Relaxed structures from a DFT study of Se on Ag's site at the top of the slip by 1/6[11-2] on (111) in Ag (Fm-3m)

They can include metastable forms and reference structures, such as a clean host or a free molecule. Learned potentials proposed many of the starting structures, and made any amorphous part.

A guest at one site (Ag107Se), relaxed in r2SCAN with the slip held:
108
Lattice="8.7081 -5.0276 0 0 10.0552 0 0.7547 0.4357 21.4072" pbc="T T T"
Ag 5.805 -1.675 1.141
Ag 8.707 -1.677 1.139
Ag 1.453 0.839 1.137
Ag 4.354 0.838 1.135
Ag 7.256 0.837 1.139
Ag 2.903 3.352 1.135
Ag 5.807 3.353 1.141
Ag 8.709 3.352 1.138
Ag 1.452 5.865 1.141
Ag 4.352 5.865 1.139
Ag 7.257 5.866 1.138
Ag 2.901 8.38 1.139
Ag 8.708 -3.352 3.504
Ag 4.356 -0.841 3.503
Ag 7.254 -0.836 3.507
Ag 2.906 1.678 3.501
Ag 5.808 1.676 3.505
Ag 8.707 1.672 3.505
Ag 1.45 4.193 3.503
Ag 4.355 4.192 3.505
Ag 7.256 4.189 3.504
Ag 2.903 6.7 3.507
Ag 5.801 6.705 3.505
Ag 1.451 9.217 3.504
Ag 2.921 -0.006 5.848
Ag 1.455 2.532 5.848
Ag 7.25 -2.511 5.873
Ag 5.804 0 5.876
Ag 8.707 -0.004 5.878
Ag 4.362 2.519 5.869
Ag 7.258 2.511 5.873
Ag 2.902 5.027 5.876
Ag 5.804 5.03 5.873
Ag 8.693 5.019 5.853
Ag 1.451 7.534 5.873
Ag 4.35 7.542 5.878
Ag 5.813 -1.673 8.255
Ag 8.701 -1.647 8.258
Se 1.431 0.826 8.273
Ag 4.396 0.845 8.256
Ag 7.265 0.832 8.254
Ag 5.801 3.349 8.254
Ag 8.674 3.317 8.258
Ag 2.93 3.385 8.256
Ag 1.457 5.871 8.255
Ag 4.353 5.876 8.254
Ag 7.21 5.853 8.258
Ag 2.924 8.359 8.258
Ag 6.556 -2.917 10.702
Ag 2.21 -0.406 10.731
Ag 5.11 -0.401 10.703
Ag 8.015 -0.41 10.708
Ag 0.753 2.117 10.731
Ag 3.695 2.133 10.728
Ag 6.565 2.104 10.695
Ag 2.208 4.626 10.703
Ag 5.105 4.633 10.695
Ag 7.977 4.605 10.737
Ag 0.752 7.137 10.702
Ag 3.652 7.146 10.708
Ag 5.109 -2.073 13.076
Ag 8.009 -2.082 13.072
Ag 0.749 0.432 13.078
Ag 3.656 0.438 13.075
Ag 6.564 0.436 13.073
Ag 2.207 2.948 13.075
Ag 8.011 2.942 13.081
Ag 5.118 2.955 13.087
Ag 0.759 5.461 13.076
Ag 3.66 5.467 13.073
Ag 6.553 5.467 13.081
Ag 2.202 7.976 13.072
Ag 8.012 -3.754 15.445
Ag 3.657 -1.239 15.44
Ag 6.562 -1.24 15.438
Ag 2.205 1.273 15.442
Ag 5.108 1.271 15.442
Ag 8.012 1.272 15.442
Ag 0.755 3.786 15.44
Ag 3.655 3.788 15.442
Ag 6.561 3.788 15.447
Ag 2.207 6.303 15.438
Ag 5.108 6.303 15.442
Ag 0.755 8.816 15.445
Ag 6.559 -2.917 17.812
Ag 2.206 -0.404 17.813
Ag 5.112 -0.404 17.807
Ag 8.012 -0.399 17.807
Ag 0.753 2.113 17.813
Ag 3.657 2.111 17.81
Ag 6.562 2.109 17.809
Ag 2.206 4.629 17.807
Ag 5.107 4.628 17.809
Ag 8.011 4.625 17.816
Ag 0.753 7.139 17.812
Ag 3.66 7.138 17.807
Ag 5.107 -2.08 20.179
Ag 8.01 -2.076 20.178
Ag 0.755 0.436 20.18
Ag 3.66 0.435 20.174
Ag 6.563 0.436 20.177
Ag 8.01 2.947 20.18
Ag 2.207 2.952 20.174
Ag 5.11 2.95 20.176
Ag 0.752 5.463 20.179
Ag 3.659 5.466 20.177
Ag 6.557 5.464 20.18
Ag 2.207 7.975 20.178

A guest at one site (Ag107Se), relaxed in r2SCAN with the slip held:
108
Lattice="8.7081 -5.0276 0 0 10.0552 0 0.7547 0.4357 21.4072" pbc="T T T"
Ag 5.806 -1.68 1.135
Ag 8.704 -1.675 1.133
Ag 1.45 0.837 1.13
Ag 4.355 0.837 1.13
Ag 7.259 0.836 1.133
Ag 2.902 3.353 1.13
Ag 5.808 3.353 1.131
Ag 8.712 3.352 1.135
Ag 1.448 5.868 1.135
Ag 4.353 5.868 1.133
Ag 7.259 5.868 1.135
Ag 2.901 8.375 1.133
Ag 8.71 -3.349 3.505
Ag 4.355 -0.848 3.499
Ag 7.254 -0.84 3.507
Ag 2.885 1.665 3.476
Ag 5.823 1.666 3.475
Ag 8.707 1.678 3.507
Ag 1.443 4.195 3.499
Ag 4.354 4.21 3.475
Ag 7.266 4.195 3.499
Ag 2.9 6.702 3.507
Ag 5.807 6.702 3.507
Ag 1.455 9.217 3.505
Ag 7.257 -2.514 5.884
Ag 2.885 -0.031 5.884
Ag 5.824 -0.031 5.885
Ag 8.708 0 5.885
Ag 1.415 2.515 5.884
Se 4.355 2.514 5.886
Ag 7.292 2.513 5.886
Ag 8.708 5.027 5.883
Ag 2.885 5.059 5.885
Ag 5.822 5.059 5.886
Ag 1.451 7.542 5.884
Ag 4.354 7.542 5.885
Ag 5.81 -1.673 8.263
Ag 8.708 -1.677 8.264
Ag 1.44 0.831 8.27
Ag 4.353 0.816 8.295
Ag 7.267 0.833 8.274
Ag 8.706 3.349 8.263
Ag 2.883 3.362 8.295
Ag 5.822 3.361 8.298
Ag 1.456 5.868 8.263
Ag 4.355 5.877 8.274
Ag 7.253 5.865 8.263
Ag 2.902 8.38 8.264
Ag 6.563 -2.914 10.702
Ag 2.204 -0.402 10.701
Ag 5.11 -0.406 10.708
Ag 8.015 -0.404 10.71
Ag 0.754 2.11 10.701
Ag 3.657 2.111 10.708
Ag 6.559 2.107 10.709
Ag 2.204 4.628 10.708
Ag 5.104 4.627 10.709
Ag 8.011 4.625 10.703
Ag 0.758 7.141 10.702
Ag 3.658 7.143 10.71
Ag 5.111 -2.077 13.071
Ag 8.013 -2.078 13.071
Ag 0.754 0.435 13.07
Ag 3.656 0.436 13.072
Ag 6.56 0.436 13.074
Ag 2.206 2.948 13.072
Ag 5.107 2.949 13.074
Ag 8.011 2.949 13.071
Ag 0.757 5.465 13.071
Ag 3.657 5.463 13.074
Ag 6.559 5.463 13.071
Ag 2.207 7.978 13.071
Ag 8.011 -3.752 15.437
Ag 3.656 -1.241 15.44
Ag 6.564 -1.242 15.438
Ag 2.205 1.273 15.442
Ag 5.108 1.271 15.442
Ag 8.014 1.273 15.438
Ag 0.753 3.787 15.44
Ag 3.655 3.788 15.442
Ag 6.559 3.787 15.44
Ag 2.206 6.305 15.438
Ag 5.109 6.304 15.438
Ag 0.756 8.813 15.437
Ag 6.562 -2.914 17.806
Ag 2.205 -0.405 17.808
Ag 5.11 -0.405 17.807
Ag 8.011 -0.405 17.808
Ag 0.752 2.112 17.808
Ag 3.657 2.111 17.808
Ag 6.563 2.111 17.805
Ag 2.205 4.627 17.807
Ag 5.109 4.628 17.805
Ag 8.012 4.626 17.805
Ag 0.757 7.14 17.806
Ag 3.655 7.14 17.808
Ag 5.109 -2.079 20.177
Ag 8.01 -2.079 20.175
Ag 0.756 0.436 20.177
Ag 3.659 0.435 20.173
Ag 6.559 0.435 20.174
Ag 2.206 2.951 20.173
Ag 5.11 2.951 20.173
Ag 8.012 2.95 20.174
Ag 0.754 5.464 20.177
Ag 3.656 5.463 20.174
Ag 6.561 5.463 20.174
Ag 2.205 7.976 20.175

A guest at one site (Ag107Se), relaxed in r2SCAN with the slip held:
108
Lattice="8.7081 -5.0276 0 0 10.0552 0 0.7547 0.4357 21.4072" pbc="T T T"
Ag 5.803 -1.678 1.136
Ag 8.699 -1.67 1.127
Ag 1.433 0.828 1.104
Ag 4.372 0.827 1.105
Ag 7.256 0.84 1.136
Ag 2.902 3.372 1.105
Ag 5.814 3.357 1.129
Ag 8.711 3.352 1.135
Ag 1.449 5.864 1.136
Ag 4.355 5.864 1.136
Ag 7.258 5.868 1.135
Ag 2.903 8.369 1.127
Ag 8.672 -3.351 3.513
Ag 4.372 -0.87 3.514
Ag 7.257 -0.838 3.514
Se 2.902 1.676 3.515
Ag 5.841 1.675 3.515
Ag 8.708 1.677 3.514
Ag 1.433 4.221 3.514
Ag 4.371 4.221 3.515
Ag 7.257 4.19 3.514
Ag 2.903 6.703 3.514
Ag 5.806 6.703 3.514
Ag 1.434 9.186 3.513
Ag 7.257 -2.516 5.892
Ag 2.903 -0.02 5.924
Ag 5.814 -0.006 5.901
Ag 8.711 0.002 5.892
Ag 1.434 2.524 5.924
Ag 4.372 2.524 5.925
Ag 7.255 2.511 5.893
Ag 2.902 5.038 5.901
Ag 5.802 5.028 5.893
Ag 8.699 5.022 5.9
Ag 1.45 7.543 5.892
Ag 4.357 7.543 5.892
Ag 5.809 -1.679 8.265
Ag 8.705 -1.673 8.267
Ag 1.448 0.836 8.269
Ag 4.355 0.836 8.269
Ag 7.261 0.838 8.266
Ag 8.705 3.348 8.264
Ag 2.902 3.353 8.269
Ag 5.807 3.353 8.27
Ag 1.451 5.87 8.265
Ag 4.356 5.869 8.266
Ag 7.253 5.865 8.264
Ag 2.904 8.376 8.267
Ag 6.561 -2.916 10.7
Ag 2.205 -0.402 10.701
Ag 5.109 -0.402 10.7
Ag 8.013 -0.402 10.7
Ag 0.755 2.11 10.701
Ag 3.655 2.11 10.702
Ag 6.559 2.111 10.701
Ag 2.206 4.625 10.7
Ag 5.108 4.625 10.701
Ag 8.012 4.626 10.698
Ag 0.756 7.14 10.7
Ag 3.659 7.14 10.7
Ag 5.112 -2.08 13.067
Ag 8.01 -2.079 13.07
Ag 0.754 0.435 13.071
Ag 3.657 0.433 13.071
Ag 6.563 0.435 13.067
Ag 5.108 2.949 13.069
Ag 8.013 2.948 13.067
Ag 2.204 2.951 13.071
Ag 0.755 5.467 13.067
Ag 3.658 5.466 13.067
Ag 6.559 5.465 13.067
Ag 2.204 7.976 13.07
Ag 8.008 -3.753 15.436
Ag 3.658 -1.243 15.436
Ag 6.56 -1.243 15.437
Ag 2.206 1.274 15.437
Ag 5.111 1.273 15.433
Ag 8.014 1.274 15.435
Ag 0.753 3.79 15.436
Ag 3.658 3.79 15.433
Ag 6.56 3.788 15.434
Ag 2.204 6.302 15.437
Ag 5.11 6.303 15.435
Ag 0.754 8.812 15.436
Ag 6.559 -2.917 17.804
Ag 2.207 -0.403 17.802
Ag 5.108 -0.403 17.803
Ag 8.011 -0.402 17.806
Ag 0.755 2.113 17.802
Ag 3.659 2.113 17.802
Ag 6.561 2.112 17.803
Ag 2.205 4.625 17.803
Ag 5.11 4.626 17.803
Ag 8.012 4.626 17.806
Ag 0.753 7.139 17.804
Ag 3.657 7.138 17.806
Ag 5.11 -2.082 20.171
Ag 8.007 -2.077 20.17
Ag 0.753 0.435 20.167
Ag 3.658 0.435 20.167
Ag 6.562 0.434 20.169
Ag 2.206 2.951 20.167
Ag 5.111 2.951 20.167
Ag 8.015 2.95 20.172
Ag 0.751 5.466 20.171
Ag 3.657 5.466 20.169
Ag 6.562 5.466 20.172
Ag 2.205 7.973 20.17

A guest at one site (Ag107Se), relaxed in r2SCAN with the slip held:
108
Lattice="8.7081 -5.0276 0 0 10.0552 0 0.7547 0.4357 21.4072" pbc="T T T"
Ag 5.805 -1.676 1.143
Ag 8.69 -1.644 1.143
Se 1.452 0.838 1.143
Ag 4.39 0.837 1.144
Ag 7.256 0.838 1.143
Ag 8.691 3.32 1.143
Ag 2.92 3.383 1.144
Ag 5.805 3.352 1.144
Ag 1.451 5.866 1.143
Ag 4.354 5.865 1.143
Ag 7.221 5.867 1.143
Ag 2.921 8.348 1.143
Ag 4.363 -0.844 3.53
Ag 7.259 -0.836 3.521
Ag 5.804 1.673 3.523
Ag 8.707 1.678 3.521
Ag 1.451 4.2 3.53
Ag 4.351 4.19 3.523
Ag 7.248 4.184 3.529
Ag 2.906 6.705 3.521
Ag 5.806 6.701 3.521
Ag 8.691 -3.341 3.553
Ag 2.921 1.686 3.554
Ag 1.452 9.197 3.553
Ag 7.255 -2.512 5.895
Ag 2.903 -0.001 5.898
Ag 5.81 -0.001 5.894
Ag 8.707 0.004 5.893
Ag 1.451 2.515 5.898
Ag 4.356 2.515 5.897
Ag 7.254 2.511 5.893
Ag 2.904 5.032 5.894
Ag 5.802 5.027 5.893
Ag 8.705 5.026 5.897
Ag 1.452 7.539 5.895
Ag 4.357 7.538 5.893
Ag 5.807 -1.676 8.258
Ag 8.709 -1.675 8.262
Ag 1.45 0.837 8.264
Ag 4.354 0.837 8.261
Ag 7.258 0.838 8.261
Ag 2.902 3.352 8.261
Ag 5.804 3.351 8.26
Ag 8.707 3.352 8.262
Ag 1.452 5.867 8.258
Ag 4.355 5.866 8.261
Ag 7.256 5.864 8.262
Ag 2.904 8.38 8.262
Ag 6.558 -2.917 10.697
Ag 2.206 -0.405 10.701
Ag 5.111 -0.403 10.695
Ag 8.012 -0.399 10.697
Ag 0.752 2.113 10.701
Ag 3.657 2.112 10.697
Ag 6.562 2.11 10.696
Ag 2.207 4.628 10.695
Ag 5.109 4.628 10.696
Ag 8.011 4.625 10.7
Ag 0.752 7.138 10.697
Ag 3.66 7.138 10.697
Ag 5.108 -2.08 13.066
Ag 8.01 -2.076 13.065
Ag 0.754 0.436 13.066
Ag 3.66 0.435 13.063
Ag 6.563 0.436 13.065
Ag 5.109 2.95 13.064
Ag 8.01 2.947 13.066
Ag 2.207 2.952 13.063
Ag 0.753 5.464 13.066
Ag 3.659 5.465 13.065
Ag 6.557 5.464 13.066
Ag 2.207 7.975 13.065
Ag 8.011 -3.753 15.431
Ag 3.657 -1.241 15.432
Ag 6.559 -1.24 15.435
Ag 2.208 1.275 15.431
Ag 5.109 1.274 15.432
Ag 8.01 1.273 15.433
Ag 0.754 3.787 15.432
Ag 3.658 3.788 15.432
Ag 6.561 3.788 15.435
Ag 2.206 6.3 15.435
Ag 5.108 6.301 15.433
Ag 0.756 8.815 15.431
Ag 6.556 -2.915 17.799
Ag 2.207 -0.403 17.796
Ag 5.111 -0.404 17.798
Ag 8.008 -0.399 17.801
Ag 0.754 2.113 17.796
Ag 3.66 2.113 17.796
Ag 6.564 2.112 17.801
Ag 2.205 4.628 17.798
Ag 5.111 4.628 17.801
Ag 8.01 4.624 17.796
Ag 0.753 7.135 17.799
Ag 3.658 7.135 17.801
Ag 0.737 0.425 20.141
Ag 3.675 0.425 20.141
Ag 2.206 2.97 20.141
Ag 5.106 -2.08 20.172
Ag 8.003 -2.073 20.164
Ag 6.559 0.438 20.173
Ag 8.015 2.949 20.171
Ag 5.118 2.955 20.165
Ag 0.752 5.462 20.172
Ag 3.659 5.462 20.173
Ag 6.562 5.466 20.171
Ag 2.206 7.967 20.164

A guest at one site (Ag107Se), relaxed in r2SCAN with the slip held:
108
Lattice="8.7081 -5.0276 0 0 10.0552 0 0.7547 0.4357 21.4072" pbc="T T T"
Ag 7.255 0.84 1.15
Ag 4.355 5.863 1.15
Ag 5.808 -1.674 1.15
Ag 8.708 -1.665 1.159
Ag 1.469 0.848 1.182
Ag 4.352 0.835 1.152
Ag 5.796 3.347 1.158
Ag 8.708 3.331 1.182
Ag 2.899 3.352 1.152
Ag 1.454 5.867 1.15
Ag 7.239 5.876 1.182
Ag 2.912 8.374 1.159
Ag 8.707 -3.351 3.527
Ag 4.358 -0.839 3.524
Ag 7.256 -0.834 3.522
Ag 2.904 1.677 3.527
Ag 5.803 1.673 3.522
Ag 8.709 1.673 3.525
Ag 1.453 4.194 3.524
Ag 4.351 4.189 3.522
Ag 7.254 4.188 3.527
Ag 2.906 6.701 3.522
Ag 5.803 6.706 3.525
Ag 1.452 9.216 3.527
Ag 7.257 -2.513 5.89
Ag 2.903 -0.001 5.891
Ag 5.807 0.001 5.89
Ag 8.708 0.001 5.887
Ag 1.45 2.514 5.891
Ag 4.353 2.513 5.887
Ag 7.256 2.514 5.891
Ag 2.904 5.028 5.89
Ag 5.805 5.027 5.891
Ag 8.706 5.027 5.892
Ag 1.452 7.542 5.89
Ag 4.355 7.541 5.887
Ag 5.806 -1.674 8.257
Ag 8.707 -1.673 8.257
Ag 1.452 0.838 8.257
Ag 4.357 0.837 8.257
Ag 7.255 0.836 8.259
Ag 8.707 3.35 8.261
Ag 2.903 3.355 8.257
Ag 5.805 3.351 8.26
Ag 1.454 5.865 8.257
Ag 4.351 5.865 8.259
Ag 7.255 5.866 8.261
Ag 2.905 8.377 8.257
Ag 6.558 -2.914 10.694
Ag 2.208 -0.403 10.691
Ag 5.112 -0.401 10.693
Ag 8.009 -0.402 10.695
Ag 0.755 2.114 10.691
Ag 3.658 2.112 10.692
Ag 6.56 2.109 10.694
Ag 2.208 4.627 10.693
Ag 5.106 4.626 10.694
Ag 8.011 4.625 10.695
Ag 0.755 7.137 10.694
Ag 3.656 7.137 10.695
Ag 5.108 -2.078 13.065
Ag 8.011 -2.079 13.062
Ag 0.756 0.437 13.06
Ag 3.658 0.436 13.061
Ag 6.559 0.435 13.062
Ag 2.207 2.95 13.061
Ag 5.109 2.95 13.064
Ag 8.013 2.949 13.061
Ag 0.755 5.462 13.065
Ag 3.656 5.463 13.062
Ag 6.56 5.465 13.061
Ag 2.205 7.977 13.062
Ag 8.011 -3.753 15.425
Ag 3.66 -1.242 15.427
Ag 6.557 -1.237 15.43
Ag 2.209 1.275 15.425
Ag 5.112 1.274 15.43
Ag 8.01 1.27 15.428
Ag 0.754 3.79 15.427
Ag 3.659 3.79 15.43
Ag 6.558 3.787 15.425
Ag 2.207 6.297 15.43
Ag 5.105 6.302 15.428
Ag 0.755 8.814 15.425
Ag 6.551 -2.91 17.793
Ag 2.224 -0.413 17.77
Ag 5.108 -0.4 17.802
Ag 8.009 -0.404 17.801
Ag 0.754 2.132 17.77
Ag 3.666 2.117 17.794
Ag 6.563 2.111 17.8
Ag 2.208 4.624 17.802
Ag 5.11 4.628 17.8
Ag 7.993 4.615 17.769
Ag 0.755 7.129 17.793
Ag 3.655 7.138 17.801
Ag 5.109 -2.078 20.18
Ag 7.993 -2.047 20.18
Se 0.755 0.436 20.18
Ag 3.693 0.435 20.18
Ag 6.56 0.436 20.18
Ag 5.109 2.95 20.18
Ag 7.994 2.918 20.179
Ag 2.223 2.981 20.18
Ag 0.755 5.463 20.18
Ag 3.658 5.463 20.18
Ag 6.524 5.464 20.179
Ag 2.224 7.946 20.18
